Relaxed point defects in Ta2N (P-31m)

Each is one defect in a periodic cell, named by the atoms that it adds and removes. Nearby atoms may have rearranged, and its site needn't be the most stable one. Unless it was free, the lattice is the bulk crystal's, which may come from another functional.

Al in place of one Ta atom (AlN24Ta47), relaxed in r2SCAN:
72
Lattice="0 0 9.8561 5.2922 9.1664 0 -10.5844 0 0" pbc="T T T"
N -5.28 0 0.012
N -2.648 4.582 0
N 2.644 4.585 0
Al -8.789 0 1.188
Ta -3.53 0 1.217
Ta -6.198 1.525 1.225
Ta -0.867 1.513 1.209
Ta -8.816 3.056 1.223
Ta -3.527 3.054 1.216
Ta -6.168 4.587 1.213
Ta -0.875 4.579 1.213
Ta -3.524 6.11 1.223
Ta 1.765 6.113 1.216
Ta -0.906 7.642 1.225
Ta -6.16 7.653 1.209
N -7.928 1.542 2.458
N -2.638 1.527 2.462
N -0.003 3.047 2.463
N -5.285 3.067 2.468
N -5.296 6.119 2.463
N 0.008 6.099 2.468
N -2.635 7.624 2.458
N 2.654 7.639 2.462
Ta -7.026 0 3.675
Ta -1.758 0 3.711
Ta -9.668 1.514 3.697
Ta -4.407 1.533 3.709
Ta -7.047 3.063 3.723
Ta -1.759 3.051 3.716
Ta -4.411 4.595 3.714
Ta 0.881 4.572 3.714
Ta -7.051 6.116 3.716
Ta -1.755 6.103 3.723
Ta 0.885 7.633 3.709
Ta -4.376 7.652 3.697
N -10.577 0 4.922
N -5.297 0 4.92
N -2.646 4.581 4.934
N 2.646 4.586 4.934
Ta -8.827 0 6.148
Ta -3.538 0 6.138
Ta -6.187 1.531 6.132
Ta -0.881 1.531 6.138
Ta -3.537 3.053 6.143
Ta 1.756 6.114 6.143
Ta -6.173 7.635 6.138
Ta -0.895 7.635 6.132
Ta 1.76 3.058 6.154
Ta -6.184 4.586 6.153
Ta -0.892 4.58 6.153
Ta -3.532 6.108 6.154
N -7.942 1.523 7.401
N -2.654 1.529 7.384
N -5.299 3.05 7.389
N 0.001 3.037 7.403
N -5.292 6.129 7.403
N -0.006 6.117 7.389
N -2.65 7.643 7.401
N 2.638 7.638 7.384
Ta -1.793 0 8.628
Ta -4.418 1.528 8.643
Ta -7.06 3.053 8.645
Ta -1.767 3.052 8.638
Ta -4.409 4.581 8.637
Ta 0.883 4.585 8.637
Ta -1.767 6.113 8.645
Ta 3.525 6.114 8.638
Ta 0.874 7.638 8.643
Ta -7.067 0 8.663
Ta -9.698 1.522 8.676
Ta -4.406 7.644 8.676
N -0.056 0 9.815
